Relaxed surfaces of ZnPd2 (Pnma)

Miller indices refer to the conventional cell with roughly a = 5.3 Å, b = 4.1 Å, c = 7.8 Å. A slab's termination, or an adsorbate's site, needn't be the most stable one. Unless it was free, the lattice is the bulk crystal's, which may come from another functional.

A (210) slab (40 Pd and 20 Zn atoms), relaxed in r2SCAN:
60
Lattice="7.7425 0 0 0 9.8757 0 0 0 24.0338" pbc="T T F"
Pd 6.065 0.181 7.194
Pd 5.548 5.119 7.194
Zn 6.973 2.577 7.292
Zn 4.641 7.515 7.292
Pd 4.419 2.47 7.434
Pd 7.194 7.408 7.434
Zn 3.048 4.623 7.81
Pd 0.502 4.742 7.771
Zn 0.824 9.561 7.81
Pd 3.369 9.68 7.771
Pd 1.71 2.171 7.854
Pd 2.161 7.109 7.854
Pd 5.985 3.661 9.408
Pd 5.629 8.599 9.408
Pd 7.231 1.087 9.547
Pd 4.383 6.024 9.547
Zn 4.659 1.083 9.55
Zn 6.955 6.021 9.55
Pd 3.318 3.244 10.018
Zn 0.754 3.262 9.996
Pd 0.554 8.182 10.018
Zn 3.117 8.2 9.996
Pd 2.136 0.703 10.131
Pd 1.736 5.641 10.131
Pd 5.606 2.192 11.648
Pd 6.008 7.13 11.648
Zn 4.646 4.615 11.73
Zn 6.968 9.553 11.73
Pd 7.207 4.544 11.831
Pd 4.407 9.481 11.831
Pd 0.535 1.843 12.203
Pd 3.336 6.781 12.203
Zn 3.096 1.771 12.304
Zn 0.775 6.709 12.304
Pd 2.136 4.194 12.386
Pd 1.735 9.132 12.386
Pd 6.007 0.746 13.903
Pd 5.607 5.684 13.903
Pd 4.425 3.143 14.016
Zn 6.988 3.124 14.038
Zn 4.626 8.062 14.038
Pd 7.189 8.08 14.016
Zn 0.788 0.366 14.483
Pd 3.36 0.362 14.487
Pd 0.511 5.3 14.487
Zn 3.084 5.303 14.483
Pd 1.757 2.726 14.626
Pd 2.114 7.664 14.626
Zn 4.695 1.763 16.224
Pd 6.032 4.215 16.18
Zn 6.919 6.701 16.224
Pd 5.581 9.153 16.18
Pd 7.24 1.644 16.263
Pd 4.374 6.582 16.263
Pd 3.323 3.917 16.6
Pd 0.548 8.855 16.6
Zn 0.77 3.809 16.742
Zn 3.101 8.747 16.742
Pd 2.194 1.268 16.84
Pd 1.677 6.205 16.84

A (013) slab (40 Pd and 20 Zn atoms), relaxed in r2SCAN:
60
Lattice="5.349 0 0 0 14.6632 0 0 0 23.3976" pbc="T T F"
Zn 3.662 0.165 7.243
Pd 4.357 2.651 7.25
Zn 4.362 7.497 7.243
Pd 3.666 9.983 7.25
Pd 2.917 5.072 7.265
Pd 5.107 12.404 7.265
Pd 0.943 0.333 7.406
Zn 1.601 2.835 7.395
Pd 1.732 7.665 7.406
Zn 1.074 10.167 7.395
Pd 0.248 5.237 7.506
Pd 2.426 12.569 7.506
Pd 2.84 1.535 9.301
Pd 5.183 8.866 9.301
Zn 4.354 4.008 9.4
Zn 3.67 11.34 9.4
Pd 3.628 6.472 9.456
Pd 4.396 13.804 9.456
Pd 1.762 4.134 9.622
Zn 1.023 6.587 9.596
Pd 0.913 11.466 9.622
Zn 1.652 13.919 9.596
Pd 0.175 1.733 9.659
Pd 2.5 9.064 9.659
Pd 5.158 5.308 11.508
Pd 2.866 12.64 11.508
Zn 4.374 0.499 11.617
Pd 3.586 2.923 11.616
Zn 3.649 7.83 11.617
Pd 4.437 10.255 11.616
Pd 1.763 0.602 11.782
Zn 0.975 3.026 11.781
Pd 0.912 7.933 11.782
Zn 1.7 10.358 11.781
Pd 2.483 5.548 11.89
Pd 0.191 12.88 11.89
Pd 5.174 1.792 13.738
Pd 2.849 9.124 13.738
Zn 3.697 4.27 13.801
Pd 4.436 6.722 13.776
Zn 4.326 11.601 13.801
Pd 3.587 14.054 13.776
Pd 0.953 4.384 13.941
Pd 1.721 11.716 13.941
Zn 1.679 6.849 13.998
Zn 0.995 14.18 13.998
Pd 2.509 1.99 14.097
Pd 0.166 9.322 14.097
Pd 2.922 5.62 15.892
Pd 5.101 12.951 15.892
Zn 3.748 0.69 16.002
Pd 4.406 3.192 15.992
Zn 4.275 8.022 16.002
Pd 3.617 10.523 15.992
Pd 0.992 0.874 16.148
Pd 0.242 5.785 16.133
Pd 1.683 8.206 16.148
Pd 2.432 13.116 16.133
Zn 1.687 3.36 16.154
Zn 0.987 10.692 16.154

A (010) slab (24 Pd and 12 Zn atoms), relaxed in r2SCAN:
36
Lattice="5.349 0 0 0 7.7425 0 0 0 24.6571" pbc="T T F"
Zn 1.627 4.606 7.127
Zn 4.302 7.007 7.127
Pd 5.159 1.704 7.211
Pd 2.484 2.167 7.211
Pd 4.353 4.417 7.17
Pd 1.678 7.197 7.17
Pd 3.586 0.544 9.219
Zn 0.992 0.762 9.236
Zn 3.667 3.11 9.236
Pd 0.912 3.327 9.219
Pd 2.863 5.617 9.188
Pd 0.189 5.997 9.188
Pd 5.128 1.723 11.304
Pd 2.453 2.148 11.304
Pd 4.433 4.411 11.287
Zn 1.686 4.642 11.281
Zn 4.361 6.971 11.281
Pd 1.759 7.203 11.287
Pd 3.59 0.54 13.37
Zn 0.988 0.771 13.376
Zn 3.663 3.1 13.376
Pd 0.916 3.332 13.37
Pd 2.896 5.594 13.353
Pd 0.221 6.02 13.353
Pd 4.437 4.415 15.438
Zn 1.682 4.633 15.421
Zn 4.357 6.981 15.421
Pd 1.763 7.199 15.438
Pd 5.16 1.746 15.469
Pd 2.486 2.125 15.469
Pd 2.865 5.576 17.446
Pd 0.19 6.038 17.446
Pd 3.671 0.546 17.487
Zn 1.047 0.735 17.53
Zn 3.722 3.136 17.53
Pd 0.996 3.326 17.487

A (101) slab (24 Pd and 12 Zn atoms), relaxed in r2SCAN:
36
Lattice="4.1508 0 0 0 9.4105 0 0 0 26.7309" pbc="T T F"
Zn 1.038 2.875 7.338
Pd 3.113 4.745 7.634
Pd 1.038 0.27 7.933
Zn 1.038 6.316 8.017
Pd 3.113 7.785 7.971
Pd 3.113 2.144 8.51
Pd 1.038 4.191 9.467
Zn 3.113 0.034 9.909
Pd 3.113 6.011 10.031
Pd 1.038 7.958 10.064
Pd 1.038 1.522 10.312
Zn 3.113 3.482 10.762
Zn 1.038 5.898 11.575
Pd 3.113 7.868 12.008
Pd 3.113 1.431 12.297
Pd 1.038 3.371 12.298
Zn 1.038 9.353 12.411
Pd 3.113 5.244 12.905
Pd 1.038 7.207 13.826
Zn 3.113 3.098 14.32
Pd 1.038 1.61 14.434
Pd 3.113 9.08 14.433
Pd 1.038 4.583 14.723
Zn 3.113 6.553 15.156
Zn 1.038 8.969 15.969
Pd 3.113 1.518 16.419
Pd 3.113 4.493 16.667
Pd 1.038 6.44 16.699
Zn 1.038 3.006 16.822
Pd 3.113 8.26 17.264
Pd 1.038 0.897 18.22
Zn 3.113 6.135 18.714
Pd 3.113 2.771 18.798
Pd 1.038 4.666 18.759
Pd 1.038 7.706 19.096
Zn 3.113 0.165 19.393

A (012) slab (32 Pd and 16 Zn atoms), relaxed in r2SCAN:
48
Lattice="5.349 0 0 0 11.3518 0 0 0 25.3148" pbc="T T F"
Zn 4.371 0.155 7.293
Pd 1.733 0.314 7.438
Pd 2.967 9.157 7.714
Pd 0.291 9.325 7.885
Pd 4.41 6.798 8.129
Zn 1.652 7.002 8.235
Zn 3.709 4.376 8.534
Pd 0.987 4.567 8.701
Pd 5.195 1.991 8.868
Pd 2.525 2.24 9.235
Pd 3.582 10.997 9.602
Zn 0.947 11.098 9.708
Zn 4.368 8.556 9.994
Pd 1.767 8.707 10.198
Pd 2.888 6.1 10.344
Pd 0.216 6.368 10.66
Pd 4.45 3.75 10.893
Zn 1.698 3.928 11.05
Zn 3.675 1.373 11.419
Pd 0.926 1.521 11.52
Pd 5.136 10.252 11.834
Pd 2.465 10.531 12.147
Pd 3.585 7.914 12.368
Zn 0.972 8.075 12.538
Zn 4.377 5.522 12.777
Pd 1.764 5.683 12.947
Pd 2.884 3.067 13.168
Pd 0.213 3.345 13.481
Pd 4.423 0.724 13.794
Zn 1.674 0.873 13.896
Zn 3.651 9.669 14.265
Pd 0.899 9.847 14.422
Pd 5.133 7.229 14.655
Pd 2.461 7.497 14.971
Pd 3.582 4.89 15.117
Zn 0.981 5.041 15.321
Zn 4.402 2.499 15.606
Pd 1.767 2.6 15.713
Pd 2.824 0.005 16.08
Pd 0.154 0.255 16.447
Pd 4.362 9.03 16.614
Zn 1.64 9.221 16.781
Zn 3.697 6.595 17.08
Pd 0.939 6.799 17.186
Pd 5.058 4.272 17.43
Pd 2.382 4.441 17.6
Pd 3.616 1.932 17.877
Zn 0.978 2.09 18.021
